Relaxed structures from a DFT study of atomic N adsorbed on hydroxylated wurtzite ZnO(10-10), with 3.0 terminal OH, 3.0 bridging OH and 3.0 H2O per nm²

They can include metastable forms and reference structures, such as a clean host or a free molecule. Learned potentials proposed many of the starting structures, and made any amorphous part.

A slab (H32NO80Zn64, net moment 1 μB), relaxed in r2SCAN+rVV10 with the first 88 atoms held:
177
Lattice="12.9027 0 0 0 10.3924 0 0 0 31" pbc="T T F"
H 1.854 4.167 5.003
H 8.318 4.17 5.008
H 1.847 9.373 5
H 8.319 9.37 5.009
H 6.069 4.037 5.57
H 12.515 4.037 5.569
H 6.075 9.238 5.571
H 12.517 9.236 5.568
O 1.286 4.003 5.761
O 5.088 4.026 5.765
O 7.744 4.007 5.762
O 11.533 4.026 5.764
O 1.282 9.206 5.76
O 5.092 9.226 5.764
O 7.747 9.205 5.763
O 11.533 9.224 5.76
H 4.942 3.122 6.176
H 11.389 3.121 6.174
H 4.946 8.321 6.171
H 11.388 8.32 6.169
H 1.544 2.453 6.562
H 7.999 2.456 6.565
H 1.546 7.647 6.561
H 8.002 7.651 6.565
O 4.84 1.925 7.349
O 11.291 1.925 7.347
Zn 1.596 5.087 7.326
Zn 8.048 5.091 7.327
O 4.841 7.121 7.347
O 11.292 7.121 7.347
Zn 1.595 10.286 7.326
Zn 8.048 10.287 7.33
Zn 4.858 0.016 7.388
Zn 11.307 0.016 7.384
O 1.598 1.899 7.387
O 8.049 1.902 7.389
Zn 4.857 5.213 7.388
Zn 11.308 5.212 7.388
O 1.599 7.095 7.386
O 8.051 7.097 7.39
Zn 3.285 2.573 8.286
Zn 6.37 2.577 8.334
Zn 9.738 2.574 8.288
Zn 12.822 2.575 8.333
O 3.223 4.545 8.29
O 9.675 4.546 8.292
Zn 3.287 7.769 8.285
Zn 6.372 7.772 8.333
Zn 9.739 7.77 8.288
Zn 12.823 7.772 8.332
O 3.223 9.742 8.289
O 9.676 9.742 8.292
O 0.008 4.541 8.365
O 6.46 4.542 8.366
O 0.007 9.737 8.365
O 6.46 9.737 8.367
O 3.217 1.942 10.145
O 9.669 1.943 10.146
O 3.217 7.139 10.144
O 9.669 7.139 10.147
O 0 1.941 10.18
O 6.451 1.942 10.181
Zn 0.002 5.164 10.217
Zn 3.221 5.161 10.169
Zn 6.453 5.164 10.218
Zn 9.673 5.161 10.171
O 0 7.138 10.18
O 6.451 7.138 10.181
Zn 0.001 10.359 10.217
Zn 3.221 10.357 10.169
Zn 6.452 10.36 10.218
Zn 9.673 10.357 10.171
Zn 1.617 2.58 11.08
Zn 4.825 2.575 11.082
Zn 8.068 2.58 11.08
Zn 11.278 2.576 11.082
O 1.624 4.546 11.136
O 4.824 4.545 11.131
O 8.075 4.546 11.136
O 11.277 4.545 11.132
Zn 1.617 7.777 11.079
Zn 4.826 7.771 11.081
Zn 8.068 7.777 11.08
Zn 11.279 7.772 11.082
O 1.623 9.742 11.136
O 4.824 9.74 11.131
O 8.075 9.743 11.136
O 11.276 9.74 11.132
O 1.593 7.161 12.949
Zn 1.6 0.01 12.984
Zn 4.838 0.005 12.978
Zn 8.063 0.01 12.985
O 1.615 1.977 12.969
O 4.838 1.972 12.965
O 8.037 1.976 12.966
O 11.294 1.966 12.961
Zn 1.586 5.193 12.971
Zn 4.837 5.17 12.987
Zn 8.087 5.195 12.968
Zn 11.295 5.188 12.984
O 4.838 7.148 12.961
O 8.051 7.163 12.952
O 11.29 7.159 12.956
Zn 11.289 10.384 12.983
Zn 0.004 2.583 13.921
Zn 9.664 2.587 13.88
O 3.198 4.536 13.867
O 6.478 4.536 13.874
O 9.681 4.562 13.913
O 12.901 4.563 13.938
Zn 3.213 7.807 13.861
Zn 6.445 7.809 13.891
Zn 9.668 7.786 13.881
Zn 12.898 7.781 13.917
O -0.001 9.759 13.924
O 3.216 9.772 13.889
O 6.453 9.776 13.915
O 9.67 9.758 13.905
Zn 3.235 2.56 13.951
Zn 6.428 2.555 13.971
Zn 3.102 5.261 15.649
Zn 9.748 0.008 15.748
O 9.652 1.972 15.733
Zn 6.583 5.271 15.655
O 3.147 7.196 15.712
O 9.663 7.156 15.728
Zn 12.83 0.005 15.78
O 3.265 1.931 15.806
O 6.404 1.924 15.85
O 0.009 1.977 15.8
Zn 9.779 5.194 15.758
Zn 12.82 5.186 15.799
O 6.494 7.208 15.772
O 12.88 7.155 15.787
Zn 3.298 10.343 15.756
Zn 6.366 10.333 15.799
O 4.845 4.785 16.362
Zn 11.27 2.627 16.707
O 1.607 4.499 16.715
O 8.087 4.508 16.693
Zn 4.808 7.673 16.72
Zn 11.264 7.838 16.701
O 4.822 9.603 16.683
O 1.6 9.722 16.695
O 8.078 9.73 16.709
O 11.281 9.745 16.728
Zn 1.646 2.484 16.797
Zn 8.048 2.493 16.771
O 11.286 4.536 16.76
Zn 1.581 7.736 16.785
Zn 8.095 7.738 16.784
Zn 4.831 2.387 17.005
H 1.655 5.079 17.53
H 8.12 5.074 17.514
H 1.629 10.299 17.516
H 8.127 10.296 17.528
N 4.867 4.225 17.661
H 4.636 0.161 17.949
H 11.183 0.538 17.913
H 11.187 5.748 17.927
O 1.837 1.35 18.344
O 8.385 1.425 18.34
O 11.04 1.441 18.327
H 4.723 5.68 18.32
O 1.836 6.603 18.317
O 8.372 6.605 18.317
O 11.034 6.654 18.329
O 4.529 6.697 18.435
O 4.518 1.019 18.471
H 10.059 1.455 18.525
H 10.053 6.656 18.523
H 3.545 1.103 18.644
H 3.55 6.715 18.597
H 1.226 6.741 19.047
H 1.219 1.5 19.065
H 7.816 1.576 19.099
H 7.794 6.753 19.07

A slab (H32NO80Zn64, net moment 1 μB), relaxed in r2SCAN+rVV10 with the first 88 atoms held:
177
Lattice="12.9027 0 0 0 10.3924 0 0 0 31" pbc="T T F"
H 1.854 4.167 5.003
H 8.318 4.17 5.008
H 1.847 9.373 5
H 8.319 9.37 5.009
H 6.069 4.037 5.57
H 12.515 4.037 5.569
H 6.075 9.238 5.571
H 12.517 9.236 5.568
O 1.286 4.003 5.761
O 5.088 4.026 5.765
O 7.744 4.007 5.762
O 11.533 4.026 5.764
O 1.282 9.206 5.76
O 5.092 9.226 5.764
O 7.747 9.205 5.763
O 11.533 9.224 5.76
H 4.942 3.122 6.176
H 11.389 3.121 6.174
H 4.946 8.321 6.171
H 11.388 8.32 6.169
H 1.544 2.453 6.562
H 7.999 2.456 6.565
H 1.546 7.647 6.561
H 8.002 7.651 6.565
O 4.84 1.925 7.349
O 11.291 1.925 7.347
Zn 1.596 5.087 7.326
Zn 8.048 5.091 7.327
O 4.841 7.121 7.347
O 11.292 7.121 7.347
Zn 1.595 10.286 7.326
Zn 8.048 10.287 7.33
Zn 4.858 0.016 7.388
Zn 11.307 0.016 7.384
O 1.598 1.899 7.387
O 8.049 1.902 7.389
Zn 4.857 5.213 7.388
Zn 11.308 5.212 7.388
O 1.599 7.095 7.386
O 8.051 7.097 7.39
Zn 3.285 2.573 8.286
Zn 6.37 2.577 8.334
Zn 9.738 2.574 8.288
Zn 12.822 2.575 8.333
O 3.223 4.545 8.29
O 9.675 4.546 8.292
Zn 3.287 7.769 8.285
Zn 6.372 7.772 8.333
Zn 9.739 7.77 8.288
Zn 12.823 7.772 8.332
O 3.223 9.742 8.289
O 9.676 9.742 8.292
O 0.008 4.541 8.365
O 6.46 4.542 8.366
O 0.007 9.737 8.365
O 6.46 9.737 8.367
O 3.217 1.942 10.145
O 9.669 1.943 10.146
O 3.217 7.139 10.144
O 9.669 7.139 10.147
O 0 1.941 10.18
O 6.451 1.942 10.181
Zn 0.002 5.164 10.217
Zn 3.221 5.161 10.169
Zn 6.453 5.164 10.218
Zn 9.673 5.161 10.171
O 0 7.138 10.18
O 6.451 7.138 10.181
Zn 0.001 10.359 10.217
Zn 3.221 10.357 10.169
Zn 6.452 10.36 10.218
Zn 9.673 10.357 10.171
Zn 1.617 2.58 11.08
Zn 4.825 2.575 11.082
Zn 8.068 2.58 11.08
Zn 11.278 2.576 11.082
O 1.624 4.546 11.136
O 4.824 4.545 11.131
O 8.075 4.546 11.136
O 11.277 4.545 11.132
Zn 1.617 7.777 11.079
Zn 4.826 7.771 11.081
Zn 8.068 7.777 11.08
Zn 11.279 7.772 11.082
O 1.623 9.742 11.136
O 4.824 9.74 11.131
O 8.075 9.743 11.136
O 11.276 9.74 11.132
O 8.057 1.953 12.947
O 11.269 7.125 12.931
O 8.061 7.16 12.942
Zn 1.646 0.02 12.987
Zn 11.262 0.026 12.974
O 4.837 1.95 12.953
O 1.618 1.983 12.958
O 11.283 1.987 12.96
Zn 11.316 5.147 13.001
Zn 1.603 5.157 13.013
Zn 4.827 5.178 12.991
Zn 8.062 5.195 12.986
O 1.605 7.14 12.968
O 4.821 7.149 12.954
Zn 4.831 10.368 12.988
Zn 8.065 10.378 12.989
Zn 12.88 7.889 13.69
Zn 3.233 2.59 13.902
Zn 6.45 2.566 13.902
Zn 9.656 2.603 13.881
O 6.453 4.54 13.9
O 9.675 4.57 13.906
Zn 6.444 7.772 13.878
Zn 9.67 7.763 13.895
O 3.222 9.713 13.911
O 6.454 9.749 13.916
O 9.678 9.741 13.916
O 0 9.841 13.879
Zn 0.002 2.508 13.953
O 0.01 4.503 13.968
O 3.22 4.566 13.958
Zn 3.217 7.736 13.955
O 12.597 7.781 15.647
Zn 9.721 0.031 15.745
O 3.254 1.897 15.723
O 9.652 1.981 15.725
O 6.5 7.121 15.723
O 9.63 7.137 15.738
O 12.896 1.859 15.819
O 6.463 1.957 15.776
Zn 3.342 5.182 15.826
Zn 6.406 5.155 15.76
Zn 9.781 5.171 15.761
O 3.346 7.141 15.813
Zn 12.841 10.206 15.836
Zn 3.335 10.323 15.761
Zn 6.403 10.386 15.772
Zn 0.006 5.031 15.856
N 0.485 6.855 16.289
Zn 4.835 2.606 16.71
Zn 11.276 2.577 16.72
O 8.09 4.508 16.689
O 11.294 4.491 16.748
Zn 4.964 7.815 16.736
O 4.882 9.721 16.75
O 8.068 9.69 16.697
Zn 1.642 2.332 16.755
Zn 8.067 2.513 16.776
O 1.735 4.336 16.794
O 4.891 4.508 16.757
Zn 8.038 7.682 16.768
O 1.679 9.701 16.769
O 11.202 9.836 16.84
Zn 11.007 7.957 16.871
Zn 1.975 7.736 17.157
H 8.117 5.074 17.507
H 8.109 10.251 17.519
H 1.737 10.304 17.564
H 1.747 4.711 17.687
H 4.784 0.514 17.916
H 11.15 5.737 17.897
H 11.127 0.581 17.967
H 5.033 5.745 17.972
O 4.646 1.417 18.335
O 8.333 1.411 18.329
O 8.33 6.601 18.335
O 10.947 6.618 18.333
O 1.986 1.369 18.389
O 11.005 1.492 18.391
O 5.061 6.656 18.373
H 3.673 1.424 18.56
H 10.026 1.514 18.579
H 9.966 6.574 18.551
H 4.111 6.801 18.736
O 2.623 7.069 18.805
H 7.67 6.713 19.026
H 1.383 1.525 19.12
H 7.722 1.558 19.056
H 2.241 7.428 19.607

A slab (H32NO80Zn64, net moment 3 μB), relaxed in r2SCAN+rVV10 with the first 88 atoms held:
177
Lattice="12.9027 0 0 0 10.3924 0 0 0 31" pbc="T T F"
H 1.854 4.167 5.003
H 8.318 4.17 5.008
H 1.847 9.373 5
H 8.319 9.37 5.009
H 6.069 4.037 5.57
H 12.515 4.037 5.569
H 6.075 9.238 5.571
H 12.517 9.236 5.568
O 1.286 4.003 5.761
O 5.088 4.026 5.765
O 7.744 4.007 5.762
O 11.533 4.026 5.764
O 1.282 9.206 5.76
O 5.092 9.226 5.764
O 7.747 9.205 5.763
O 11.533 9.224 5.76
H 4.942 3.122 6.176
H 11.389 3.121 6.174
H 4.946 8.321 6.171
H 11.388 8.32 6.169
H 1.544 2.453 6.562
H 7.999 2.456 6.565
H 1.546 7.647 6.561
H 8.002 7.651 6.565
O 4.84 1.925 7.349
O 11.291 1.925 7.347
Zn 1.596 5.087 7.326
Zn 8.048 5.091 7.327
O 4.841 7.121 7.347
O 11.292 7.121 7.347
Zn 1.595 10.286 7.326
Zn 8.048 10.287 7.33
Zn 4.858 0.016 7.388
Zn 11.307 0.016 7.384
O 1.598 1.899 7.387
O 8.049 1.902 7.389
Zn 4.857 5.213 7.388
Zn 11.308 5.212 7.388
O 1.599 7.095 7.386
O 8.051 7.097 7.39
Zn 3.285 2.573 8.286
Zn 6.37 2.577 8.334
Zn 9.738 2.574 8.288
Zn 12.822 2.575 8.333
O 3.223 4.545 8.29
O 9.675 4.546 8.292
Zn 3.287 7.769 8.285
Zn 6.372 7.772 8.333
Zn 9.739 7.77 8.288
Zn 12.823 7.772 8.332
O 3.223 9.742 8.289
O 9.676 9.742 8.292
O 0.008 4.541 8.365
O 6.46 4.542 8.366
O 0.007 9.737 8.365
O 6.46 9.737 8.367
O 3.217 1.942 10.145
O 9.669 1.943 10.146
O 3.217 7.139 10.144
O 9.669 7.139 10.147
O 0 1.941 10.18
O 6.451 1.942 10.181
Zn 0.002 5.164 10.217
Zn 3.221 5.161 10.169
Zn 6.453 5.164 10.218
Zn 9.673 5.161 10.171
O 0 7.138 10.18
O 6.451 7.138 10.181
Zn 0.001 10.359 10.217
Zn 3.221 10.357 10.169
Zn 6.452 10.36 10.218
Zn 9.673 10.357 10.171
Zn 1.617 2.58 11.08
Zn 4.825 2.575 11.082
Zn 8.068 2.58 11.08
Zn 11.278 2.576 11.082
O 1.624 4.546 11.136
O 4.824 4.545 11.131
O 8.075 4.546 11.136
O 11.277 4.545 11.132
Zn 1.617 7.777 11.079
Zn 4.826 7.771 11.081
Zn 8.068 7.777 11.08
Zn 11.279 7.772 11.082
O 1.623 9.742 11.136
O 4.824 9.74 11.131
O 8.075 9.743 11.136
O 11.276 9.74 11.132
Zn 1.585 0.019 12.967
Zn 4.842 0.015 12.961
Zn 8.08 0.019 12.969
O 1.606 1.988 12.979
O 4.841 1.985 12.982
O 8.046 1.988 12.977
O 11.293 1.971 12.972
Zn 1.59 5.192 12.963
Zn 4.841 5.195 12.964
Zn 8.083 5.196 12.962
Zn 11.292 5.191 12.976
O 1.6 7.161 12.97
O 4.844 7.165 12.98
O 8.048 7.163 12.971
O 11.29 7.163 12.972
Zn 11.289 10.388 12.974
Zn 3.214 7.831 13.842
Zn 3.224 2.582 13.908
Zn 6.445 2.581 13.938
Zn 9.674 2.604 13.883
Zn 12.896 2.6 13.918
O 3.225 4.563 13.917
O 6.454 4.567 13.937
O 9.673 4.58 13.937
Zn 6.454 7.835 13.882
Zn 9.67 7.798 13.882
Zn 12.895 7.793 13.912
O -0.001 9.77 13.942
O 3.213 9.791 13.886
O 6.461 9.797 13.918
O 9.672 9.771 13.924
O 0.005 4.58 13.957
Zn 3.059 5.341 15.633
Zn 6.638 5.356 15.651
O 3.193 7.25 15.745
Zn 3.254 10.385 15.719
Zn 9.764 0.039 15.75
Zn 12.812 0.036 15.777
O 3.225 1.989 15.794
O 9.66 2.005 15.753
O 12.901 2.008 15.817
Zn 9.787 5.222 15.768
Zn 12.803 5.21 15.799
O 9.656 7.184 15.751
O 12.892 7.18 15.812
O 6.469 7.263 15.819
Zn 6.426 10.38 15.767
O 6.443 1.991 15.851
Zn 11.268 2.66 16.726
O 1.628 4.553 16.748
O 8.069 4.565 16.75
O 4.846 4.949 16.71
Zn 4.815 7.881 16.681
Zn 11.264 7.872 16.707
O 1.6 9.772 16.716
O 4.828 9.796 16.69
O 8.085 9.778 16.737
Zn 1.611 2.523 16.799
Zn 8.086 2.543 16.794
O 11.286 4.573 16.797
Zn 1.576 7.785 16.769
Zn 8.112 7.792 16.806
O 11.283 9.78 16.763
Zn 4.825 2.204 16.876
H 1.637 10.335 17.538
N 4.851 4.09 17.643
H 1.675 5.105 17.568
H 8.118 5.123 17.571
H 8.13 10.348 17.554
H 11.185 0.568 17.932
H 11.193 5.782 17.942
H 4.607 0.276 18.078
O 11.048 6.689 18.35
O 1.867 1.44 18.379
O 8.375 1.475 18.373
O 11.051 1.47 18.356
O 1.949 6.724 18.355
O 8.359 6.682 18.368
O 4.482 1.159 18.544
H 10.069 6.701 18.54
H 10.074 1.489 18.56
H 3.428 6.993 18.597
O 4.44 7.2 18.567
H 3.492 1.254 18.677
H 4.876 6.361 18.751
H 1.246 1.585 19.098
H 7.807 1.641 19.13
H 1.371 6.883 19.108
H 7.889 6.933 19.168

A slab (H32NO80Zn64, net moment 1 μB), relaxed in r2SCAN+rVV10 with the first 88 atoms held:
177
Lattice="12.9027 0 0 0 10.3924 0 0 0 31" pbc="T T F"
H 1.854 4.167 5.003
H 8.318 4.17 5.008
H 1.847 9.373 5
H 8.319 9.37 5.009
H 6.069 4.037 5.57
H 12.515 4.037 5.569
H 6.075 9.238 5.571
H 12.517 9.236 5.568
O 1.286 4.003 5.761
O 5.088 4.026 5.765
O 7.744 4.007 5.762
O 11.533 4.026 5.764
O 1.282 9.206 5.76
O 5.092 9.226 5.764
O 7.747 9.205 5.763
O 11.533 9.224 5.76
H 4.942 3.122 6.176
H 11.389 3.121 6.174
H 4.946 8.321 6.171
H 11.388 8.32 6.169
H 1.544 2.453 6.562
H 7.999 2.456 6.565
H 1.546 7.647 6.561
H 8.002 7.651 6.565
O 4.84 1.925 7.349
O 11.291 1.925 7.347
Zn 1.596 5.087 7.326
Zn 8.048 5.091 7.327
O 4.841 7.121 7.347
O 11.292 7.121 7.347
Zn 1.595 10.286 7.326
Zn 8.048 10.287 7.33
Zn 4.858 0.016 7.388
Zn 11.307 0.016 7.384
O 1.598 1.899 7.387
O 8.049 1.902 7.389
Zn 4.857 5.213 7.388
Zn 11.308 5.212 7.388
O 1.599 7.095 7.386
O 8.051 7.097 7.39
Zn 3.285 2.573 8.286
Zn 6.37 2.577 8.334
Zn 9.738 2.574 8.288
Zn 12.822 2.575 8.333
O 3.223 4.545 8.29
O 9.675 4.546 8.292
Zn 3.287 7.769 8.285
Zn 6.372 7.772 8.333
Zn 9.739 7.77 8.288
Zn 12.823 7.772 8.332
O 3.223 9.742 8.289
O 9.676 9.742 8.292
O 0.008 4.541 8.365
O 6.46 4.542 8.366
O 0.007 9.737 8.365
O 6.46 9.737 8.367
O 3.217 1.942 10.145
O 9.669 1.943 10.146
O 3.217 7.139 10.144
O 9.669 7.139 10.147
O 0 1.941 10.18
O 6.451 1.942 10.181
Zn 0.002 5.164 10.217
Zn 3.221 5.161 10.169
Zn 6.453 5.164 10.218
Zn 9.673 5.161 10.171
O 0 7.138 10.18
O 6.451 7.138 10.181
Zn 0.001 10.359 10.217
Zn 3.221 10.357 10.169
Zn 6.452 10.36 10.218
Zn 9.673 10.357 10.171
Zn 1.617 2.58 11.08
Zn 4.825 2.575 11.082
Zn 8.068 2.58 11.08
Zn 11.278 2.576 11.082
O 1.624 4.546 11.136
O 4.824 4.545 11.131
O 8.075 4.546 11.136
O 11.277 4.545 11.132
Zn 1.617 7.777 11.079
Zn 4.826 7.771 11.081
Zn 8.068 7.777 11.08
Zn 11.279 7.772 11.082
O 1.623 9.742 11.136
O 4.824 9.74 11.131
O 8.075 9.743 11.136
O 11.276 9.74 11.132
O 1.595 1.962 12.949
O 8.038 7.157 12.946
O 8.063 1.947 12.955
O 4.844 1.961 12.952
O 11.297 1.95 12.955
Zn 1.62 5.208 12.979
Zn 4.842 5.184 12.983
Zn 8.049 5.187 12.984
Zn 11.28 5.187 12.983
O 1.59 7.179 12.957
O 4.836 7.156 12.953
O 11.286 7.167 12.966
Zn 1.609 10.39 12.986
Zn 4.851 10.383 12.976
Zn 8.066 10.375 12.99
Zn 11.294 10.377 12.996
Zn 9.68 2.548 13.911
Zn 3.217 2.59 13.87
Zn 6.458 2.576 13.909
Zn 12.896 2.606 13.907
O 9.661 4.518 13.864
O 0.008 4.582 13.896
O 3.221 4.561 13.897
O 6.45 4.553 13.924
Zn 3.22 7.786 13.881
Zn 6.44 7.766 13.925
Zn 9.649 7.765 13.881
Zn 12.895 7.781 13.924
O 6.457 9.744 13.919
O 3.227 9.758 13.889
O 9.685 9.743 13.95
O 0.001 9.767 13.978
Zn 3.367 0.022 15.724
O 3.222 1.978 15.718
Zn 9.683 5.103 15.715
Zn 3.307 5.188 15.747
O 3.196 7.148 15.719
O 9.564 7.075 15.699
Zn 9.555 0.004 15.773
Zn 0.12 0.073 15.78
O 9.682 1.928 15.771
O 0.019 2.031 15.777
O 6.446 1.962 15.774
Zn 6.373 5.164 15.79
Zn 12.861 5.165 15.761
O 6.415 7.133 15.789
O 12.883 7.178 15.809
Zn 6.358 10.389 15.777
O 11.274 4.564 16.64
Zn 4.83 2.627 16.706
O 1.625 4.537 16.694
O 4.824 4.534 16.744
O 8.043 4.461 16.705
Zn 11.194 7.499 16.681
Zn 4.798 7.821 16.705
O 1.761 9.703 16.686
O 4.842 9.726 16.747
O 7.97 9.665 16.719
Zn 1.639 2.537 16.776
Zn 8.068 2.467 16.82
Zn 11.286 2.643 16.833
Zn 1.627 7.718 16.773
Zn 8.022 7.679 16.795
O 10.713 9.379 17.093
N 11.855 10.07 17.312
H 8.098 5.039 17.518
H 1.669 5.106 17.514
H 1.77 10.259 17.512
H 8.017 10.272 17.539
H 4.729 0.535 17.923
H 4.718 5.731 17.917
H 11.121 5.569 17.959
H 11.663 0.405 18.069
O 8.173 1.281 18.307
O 1.92 1.421 18.314
O 4.581 1.442 18.325
O 8.326 6.542 18.319
O 1.905 6.614 18.324
O 4.569 6.635 18.325
O 10.98 6.471 18.382
H 3.601 1.456 18.525
H 3.59 6.644 18.526
O 11.228 1.875 18.558
H 9.997 6.508 18.566
H 10.303 1.754 18.821
H 7.497 1.413 18.977
H 1.299 1.568 19.035
H 7.762 6.694 19.082
H 1.329 6.762 19.079

A slab (H32NO80Zn64, net moment 3 μB), relaxed in r2SCAN+rVV10 with the first 88 atoms held:
177
Lattice="12.9027 0 0 0 10.3924 0 0 0 31" pbc="T T F"
H 1.854 4.167 5.003
H 8.318 4.17 5.008
H 1.847 9.373 5
H 8.319 9.37 5.009
H 6.069 4.037 5.57
H 12.515 4.037 5.569
H 6.075 9.238 5.571
H 12.517 9.236 5.568
O 1.286 4.003 5.761
O 5.088 4.026 5.765
O 7.744 4.007 5.762
O 11.533 4.026 5.764
O 1.282 9.206 5.76
O 5.092 9.226 5.764
O 7.747 9.205 5.763
O 11.533 9.224 5.76
H 4.942 3.122 6.176
H 11.389 3.121 6.174
H 4.946 8.321 6.171
H 11.388 8.32 6.169
H 1.544 2.453 6.562
H 7.999 2.456 6.565
H 1.546 7.647 6.561
H 8.002 7.651 6.565
O 4.84 1.925 7.349
O 11.291 1.925 7.347
Zn 1.596 5.087 7.326
Zn 8.048 5.091 7.327
O 4.841 7.121 7.347
O 11.292 7.121 7.347
Zn 1.595 10.286 7.326
Zn 8.048 10.287 7.33
Zn 4.858 0.016 7.388
Zn 11.307 0.016 7.384
O 1.598 1.899 7.387
O 8.049 1.902 7.389
Zn 4.857 5.213 7.388
Zn 11.308 5.212 7.388
O 1.599 7.095 7.386
O 8.051 7.097 7.39
Zn 3.285 2.573 8.286
Zn 6.37 2.577 8.334
Zn 9.738 2.574 8.288
Zn 12.822 2.575 8.333
O 3.223 4.545 8.29
O 9.675 4.546 8.292
Zn 3.287 7.769 8.285
Zn 6.372 7.772 8.333
Zn 9.739 7.77 8.288
Zn 12.823 7.772 8.332
O 3.223 9.742 8.289
O 9.676 9.742 8.292
O 0.008 4.541 8.365
O 6.46 4.542 8.366
O 0.007 9.737 8.365
O 6.46 9.737 8.367
O 3.217 1.942 10.145
O 9.669 1.943 10.146
O 3.217 7.139 10.144
O 9.669 7.139 10.147
O 0 1.941 10.18
O 6.451 1.942 10.181
Zn 0.002 5.164 10.217
Zn 3.221 5.161 10.169
Zn 6.453 5.164 10.218
Zn 9.673 5.161 10.171
O 0 7.138 10.18
O 6.451 7.138 10.181
Zn 0.001 10.359 10.217
Zn 3.221 10.357 10.169
Zn 6.452 10.36 10.218
Zn 9.673 10.357 10.171
Zn 1.617 2.58 11.08
Zn 4.825 2.575 11.082
Zn 8.068 2.58 11.08
Zn 11.278 2.576 11.082
O 1.624 4.546 11.136
O 4.824 4.545 11.131
O 8.075 4.546 11.136
O 11.277 4.545 11.132
Zn 1.617 7.777 11.079
Zn 4.826 7.771 11.081
Zn 8.068 7.777 11.08
Zn 11.279 7.772 11.082
O 1.623 9.742 11.136
O 4.824 9.74 11.131
O 8.075 9.743 11.136
O 11.276 9.74 11.132
Zn 1.622 0.002 12.977
Zn 8.048 0.001 12.978
O 1.608 1.972 12.965
O 4.842 1.967 12.969
O 8.04 1.971 12.965
O 11.291 1.97 12.97
Zn 1.618 5.199 12.97
Zn 4.841 5.191 12.974
Zn 8.045 5.197 12.971
Zn 11.289 5.201 12.961
O 1.606 7.167 12.971
O 4.843 7.164 12.979
O 8.05 7.166 12.972
O 11.291 7.169 12.976
Zn 4.842 10.384 12.974
Zn 11.289 10.389 12.97
Zn 0.003 2.591 13.888
Zn 3.225 2.604 13.873
Zn 6.442 2.596 13.917
Zn 9.659 2.591 13.855
O 3.219 4.581 13.932
O 9.676 4.567 13.909
O 12.898 4.571 13.932
Zn 0.002 7.815 13.884
Zn 3.223 7.794 13.888
Zn 6.45 7.794 13.921
Zn 9.664 7.811 13.864
O 0.004 9.783 13.936
O 3.225 9.764 13.925
O 9.669 9.778 13.919
O 6.452 4.577 13.957
O 6.452 9.77 13.952
Zn 3.322 0.043 15.747
Zn 9.735 0.035 15.744
O 3.224 2.009 15.744
O 9.647 2.015 15.739
Zn 0.016 5.264 15.717
Zn 9.648 5.258 15.687
Zn 6.376 0.034 15.79
Zn 12.84 0.036 15.772
O 6.437 2.01 15.82
O 12.9 2.022 15.801
Zn 3.312 5.217 15.758
Zn 6.366 5.217 15.795
O 0 7.205 15.802
O 3.205 7.184 15.778
O 6.46 7.189 15.829
O 9.674 7.197 15.753
Zn 11.276 7.918 16.642
Zn 11.262 2.549 16.684
Zn 4.815 2.677 16.73
O 1.602 4.546 16.732
O 8.079 4.565 16.74
O 11.283 4.556 16.709
Zn 1.627 7.794 16.739
Zn 4.827 7.883 16.699
O 1.623 9.785 16.698
O 8.07 9.765 16.723
Zn 1.633 2.511 16.764
Zn 8.053 2.536 16.776
O 4.826 4.598 16.799
Zn 8.072 7.763 16.772
O 4.835 9.786 16.77
O 11.284 9.821 16.754
H 11.25 5.053 17.549
H 1.672 10.321 17.534
H 8.123 10.31 17.549
H 1.622 5.016 17.589
H 8.131 5.101 17.567
H 4.733 0.589 17.942
H 4.743 5.747 17.892
H 11.172 0.589 17.979
O 4.692 6.662 18.344
O 11 6.778 18.342
O 1.927 1.476 18.36
O 4.59 1.491 18.36
O 8.399 1.502 18.369
O 11.02 1.498 18.378
O 8.488 6.744 18.386
N 1.627 6.88 18.53
H 3.61 1.502 18.558
H 10.028 1.515 18.556
H 9.985 6.804 18.567
H 3.794 6.723 18.715
H 1.341 1.628 19.106
H 7.819 1.662 19.119
H 11.575 6.983 19.093
H 7.934 6.919 19.151
O 0.776 7.098 19.397
